Relaxed surfaces of MgB2 (P6/mmm)

Miller indices refer to the conventional cell with roughly a = 3.1 Å, c = 3.5 Å. A slab's termination, or an adsorbate's site, needn't be the most stable one. Unless it was free, the lattice is the bulk crystal's, which may come from another functional.

A (0001) slab (16 B and 8 Mg atoms), relaxed in r2SCAN:
24
Lattice="3.0677 0 0 0 5.3135 0 0 0 28.3749" pbc="T T F"
Mg 0 0 7.372
B 1.534 0.938 8.91
B 0 1.781 8.925
B 0 3.532 8.925
B 1.534 4.376 8.91
Mg 0 0 10.676
Mg 1.534 2.657 10.664
B 1.534 0.88 12.433
B 0 1.777 12.435
B 0 3.536 12.435
B 1.534 4.434 12.433
Mg 0 0 14.189
Mg 1.534 2.657 14.186
B 1.534 0.88 15.94
B 0 1.777 15.942
B 0 3.536 15.942
B 1.534 4.434 15.94
Mg 0 0 17.71
Mg 1.534 2.657 17.699
B 1.534 0.875 19.45
B 1.534 4.438 19.45
B 0 1.719 19.464
B 0 3.594 19.464
Mg 1.534 2.657 21.003

A (10-11) slab (14 B and 7 Mg atoms), relaxed in r2SCAN:
21
Lattice="3.0677 0 0 1.5339 4.4051 0 0 0 27.7414" pbc="T T F"
B 1.534 0.673 7.299
Mg 3.068 2.686 7.488
B 3.068 0.258 7.633
B 1.534 3.6 9.283
Mg 1.534 1.184 9.693
B 3.068 3.139 9.928
B 3.068 2.062 11.387
Mg 1.534 4 11.769
B 1.534 1.529 12.1
B 1.534 0.471 13.5
Mg 3.068 2.401 13.871
B 1.534 4.33 14.241
B 1.534 3.273 15.642
Mg 1.534 0.801 15.973
B 3.068 2.739 16.354
B 3.068 1.662 17.814
Mg 1.534 3.618 18.049
B 1.534 1.201 18.459
B 1.534 0.139 20.108
Mg 3.068 2.116 20.253
B 1.534 4.129 20.442

A (10-13) slab (20 B and 10 Mg atoms), relaxed in r2SCAN:
30
Lattice="3.0677 0 0 1.5339 8.7104 0 0 0 24.3227" pbc="T T F"
B 3.068 8.165 7.191
Mg 1.534 4.056 7.364
B 1.534 7.873 7.389
B 1.534 6.243 8.243
Mg 3.068 1.42 8.44
B 3.068 5.468 8.562
B 3.068 3.779 9.235
B 1.534 2.937 9.582
Mg 3.068 7.711 9.592
B 1.534 1.336 10.343
Mg 1.534 5.282 10.547
B 3.068 0.517 10.759
B 1.534 7.634 11.483
Mg 3.068 2.829 11.602
B 3.068 6.779 11.844
B 3.068 5.17 12.479
Mg 1.534 0.41 12.72
B 1.534 4.315 12.84
B 1.534 2.721 13.563
Mg 1.534 6.667 13.775
B 3.068 1.903 13.98
B 3.068 0.301 14.74
Mg 3.068 4.238 14.731
B 3.068 8.17 15.088
B 3.068 6.481 15.761
Mg 1.534 1.818 15.883
B 1.534 5.706 16.08
B 1.534 4.076 16.934
Mg 1.534 7.893 16.958
B 3.068 3.784 17.132

A (21-30) slab (22 B and 11 Mg atoms), relaxed in r2SCAN:
33
Lattice="3.5137 0 0 0 8.1165 0 0 0 25.031" pbc="T T F"
Mg 0 3.147 6.768
B 1.757 5.756 7.764
B 1.757 4.16 7.97
B 1.757 2.487 8.174
Mg 0 0.541 8.355
B 1.757 6.904 8.887
B 1.757 5.235 9.332
Mg 0 3.482 9.595
B 1.757 1.736 9.759
B 1.757 0.003 10.098
Mg 0 6.407 10.557
B 1.757 4.629 10.9
B 1.757 2.883 11.174
Mg 0 1.143 11.481
B 1.757 7.542 11.841
B 1.757 5.824 12.224
Mg 0 4.058 12.516
B 1.757 2.292 12.807
B 1.757 0.575 13.19
Mg 0 6.974 13.55
B 1.757 5.233 13.857
B 1.757 3.488 14.131
Mg 0 1.709 14.474
B 1.757 8.114 14.933
B 1.757 6.381 15.272
Mg 0 4.634 15.436
B 1.757 2.882 15.699
B 1.757 1.213 16.144
Mg 0 7.576 16.676
B 1.757 5.629 16.857
B 1.757 3.957 17.061
B 1.757 2.36 17.267
Mg 0 4.969 18.263

A (10-12) slab (40 B and 20 Mg atoms), relaxed in r2SCAN:
60
Lattice="6.1355 0 0 0 6.3702 0 0 0 28.9743" pbc="T T F"
Mg 0 0.143 7.229
B 3.068 1.982 7.767
B 0 2.433 7.763
B 1.508 1.785 8.006
B 4.628 1.785 8.006
Mg 1.497 4.17 8.652
Mg 4.638 4.17 8.652
B 1.554 0.206 9.069
B 4.581 0.206 9.069
B 3.068 5.868 9.506
B 0 5.916 9.561
Mg 0 1.951 10.147
Mg 3.068 1.952 10.174
B 0 4.404 10.577
B 3.068 4.383 10.551
B 1.535 3.666 11.057
B 4.6 3.666 11.057
Mg 1.537 6.096 11.561
Mg 4.599 6.096 11.561
B 1.531 2.179 12.04
B 4.605 2.179 12.04
B 0 1.432 12.542
B 3.068 1.428 12.535
Mg 0 3.887 13.025
Mg 3.068 3.884 13.024
B 0 6.332 13.51
B 3.068 6.329 13.505
B 1.533 5.58 14.006
B 4.603 5.58 14.006
Mg 1.531 1.66 14.487
Mg 4.605 1.66 14.487
B 1.533 4.11 14.968
B 4.603 4.11 14.968
B 0 3.358 15.465
B 3.068 3.362 15.469
Mg 0 5.803 15.949
Mg 3.068 5.807 15.95
B 0 1.888 16.433
B 3.068 1.892 16.439
B 1.531 1.142 16.934
B 4.605 1.142 16.934
Mg 1.537 3.595 17.414
Mg 4.599 3.595 17.414
B 1.535 6.025 17.917
B 4.6 6.025 17.917
B 0 5.287 18.397
B 3.068 5.307 18.423
Mg 0 1.369 18.828
Mg 3.068 1.369 18.801
B 0 3.774 19.414
B 3.068 3.823 19.468
B 1.554 3.114 19.905
B 4.581 3.114 19.905
Mg 1.497 5.52 20.322
Mg 4.638 5.52 20.322
B 1.508 1.536 20.968
B 4.628 1.536 20.968
B 0 0.887 21.212
B 3.068 1.338 21.208
Mg 0 3.178 21.745

A (10-14) slab (52 B and 26 Mg atoms), relaxed in r2SCAN:
78
Lattice="6.1355 0 0 0 11.1928 0 0 0 25.1623" pbc="T T F"
Mg 0.001 0.244 7.315
B 2.321 3.918 7.623
B 3.813 3.919 7.623
B 0.743 3.951 7.622
B 5.391 3.953 7.62
Mg 1.506 8.851 7.974
Mg 4.632 8.854 7.972
B 3.068 2.343 8.278
B 6.135 2.361 8.312
B 1.542 1.513 8.588
B 4.594 1.513 8.582
Mg 3.069 6.044 8.827
Mg 0 6.065 8.817
B 1.55 11.005 9.077
B 4.586 11.004 9.075
B 0.001 10.117 9.347
B 3.069 10.114 9.308
B 0 8.389 9.818
B 3.068 8.384 9.765
Mg 1.527 3.603 9.89
Mg 4.609 3.605 9.89
B 1.531 7.511 10.065
B 4.606 7.511 10.066
Mg 3.07 1.119 10.499
Mg 6.134 1.131 10.531
B 1.534 5.856 10.739
B 4.602 5.855 10.736
B 0.001 5.031 11.106
B 3.068 5.026 11.098
Mg 1.532 9.786 11.253
Mg 4.604 9.787 11.25
B 0 3.368 11.731
B 3.068 3.365 11.725
B 1.535 2.51 12.007
B 4.6 2.504 11.996
Mg 3.069 7.235 12.093
Mg 6.135 7.246 12.089
B 1.534 0.826 12.477
B 4.6 0.824 12.463
B 0.001 11.155 12.699
B 3.067 11.153 12.685
Mg 1.533 4.744 13.069
Mg 4.602 4.734 13.073
B 0.001 9.476 13.166
B 3.067 9.47 13.155
B 1.534 8.614 13.437
B 4.601 8.611 13.431
Mg 3.07 2.194 13.91
Mg 6.133 2.193 13.912
B 4.601 6.949 14.056
B 1.533 6.954 14.064
B 3.068 6.124 14.423
B 6.135 6.125 14.426
Mg 4.603 10.848 14.631
Mg 1.532 10.86 14.663
B 3.071 4.469 15.097
B 6.131 4.468 15.096
B 4.601 3.591 15.344
Mg 3.075 8.377 15.272
Mg 6.128 8.375 15.272
B 1.534 3.596 15.397
B 4.601 1.862 15.815
B 1.533 1.865 15.855
B 0.015 0.976 16.087
B 3.052 0.975 16.085
Mg 1.533 5.936 16.335
Mg 4.601 5.915 16.345
B 0.008 10.466 16.581
B 3.06 10.467 16.574
B 1.534 9.637 16.884
B 4.603 9.619 16.85
Mg 3.096 3.128 17.188
Mg 6.106 3.125 17.19
B 3.859 8.028 17.541
B 5.346 8.026 17.542
B 0.789 8.061 17.539
B 2.28 8.062 17.539
Mg 4.6 0.543 17.847

A (21-33) slab (28 B and 14 Mg atoms), relaxed in r2SCAN:
42
Lattice="4.6645 0 0 -1.0088 8.0536 0 0 0 24.4845" pbc="T T F"
Mg 2.655 5.628 7.237
B 0.316 6.381 7.288
B 0.188 4.872 7.578
Mg 2.614 0.298 8
B -0.642 7.571 7.995
B 0.15 1.11 8.112
B 3.926 3.937 8.595
Mg 1.597 3.123 8.798
B 3.917 2.226 8.854
B 2.936 6.797 9.448
B 2.963 5.063 9.647
Mg 0.632 5.935 9.638
B 2.924 1.507 10.206
Mg 0.634 0.651 10.41
B 1.957 7.839 10.437
B 1.946 4.338 10.948
Mg -0.389 3.457 11.106
B 1.948 2.588 11.2
B 0.939 7.122 11.738
Mg 3.283 6.256 11.863
B 0.951 5.374 11.984
B 0.936 1.874 12.5
Mg 3.269 0.992 12.621
B 0.949 0.126 12.747
B -0.061 4.66 13.285
Mg 2.277 3.791 13.379
B -0.058 2.91 13.537
B 3.586 7.462 14.047
Mg 1.254 6.597 14.074
B 3.628 5.741 14.279
Mg 1.256 1.313 14.846
B 3.589 2.185 14.838
B 3.616 0.451 15.036
B 2.635 5.022 15.63
Mg 0.29 4.124 15.687
B 2.626 3.311 15.889
B 1.738 6.138 16.372
Mg -0.726 6.95 16.485
B 1.521 7.731 16.49
B 1.7 2.376 16.906
B 1.572 0.867 17.196
Mg 3.897 1.62 17.248

A (30-32) slab (52 B and 26 Mg atoms), relaxed in r2SCAN:
78
Lattice="3.0677 0 0 0 23.6092 0 0 0 24.6004" pbc="T T F"
B 1.534 9.388 7.229
Mg 0 23.499 7.287
B 1.534 21.435 7.454
B 0 9.215 7.609
Mg 1.534 7.167 7.839
B 0 21.079 7.858
B 0 5.193 8.012
Mg 1.534 19.135 8.077
B 0 17.173 8.276
B 1.534 4.855 8.393
Mg 0 2.862 8.571
B 1.534 16.813 8.688
B 1.534 0.953 8.847
Mg 0 14.904 8.856
B 1.534 12.926 8.959
Mg 1.534 10.576 9.294
B 0 12.583 9.345
B 0 8.517 9.373
B 0 0.636 9.572
B 0 20.354 9.658
Mg 1.534 22.348 9.722
B 1.534 8.179 10.13
B 1.534 4.19 10.195
Mg 0 6.237 10.266
B 1.534 20.03 10.398
B 1.534 16.083 10.49
Mg 0 18.095 10.542
B 0 3.88 10.928
B 0 11.74 11.04
Mg 1.534 1.886 11.096
Mg 1.534 13.79 11.223
B 0 15.746 11.21
B 0 23.517 11.241
Mg 0 9.365 11.719
B 1.534 7.413 11.773
B 1.534 11.378 11.756
B 1.534 19.264 12.045
Mg 0 21.215 12.04
B 1.534 23.172 12.022
B 0 3.125 12.578
Mg 1.534 5.082 12.56
B 0 7.033 12.556
B 0 14.919 12.844
B 0 18.883 12.828
Mg 1.534 16.931 12.881
B 1.534 2.78 13.359
B 1.534 10.551 13.39
Mg 0 12.507 13.378
Mg 0 0.802 13.504
B 1.534 14.557 13.561
B 1.534 22.417 13.672
Mg 1.534 8.202 14.058
B 0 10.214 14.11
B 0 6.267 14.202
Mg 1.534 20.06 14.334
B 0 22.107 14.405
B 0 18.118 14.471
Mg 0 3.949 14.878
B 1.534 5.943 14.942
B 1.534 2.052 15.028
B 1.534 17.78 15.227
B 1.534 13.714 15.255
Mg 0 15.721 15.306
B 0 13.371 15.642
Mg 1.534 11.392 15.744
B 0 1.735 15.753
B 0 9.484 15.913
Mg 1.534 23.435 16.029
B 0 21.442 16.208
B 1.534 9.124 16.325
Mg 0 7.162 16.523
B 1.534 21.104 16.588
B 1.534 5.217 16.743
Mg 0 19.13 16.762
B 1.534 17.082 16.991
B 0 4.862 17.147
Mg 1.534 2.798 17.313
B 0 16.908 17.372
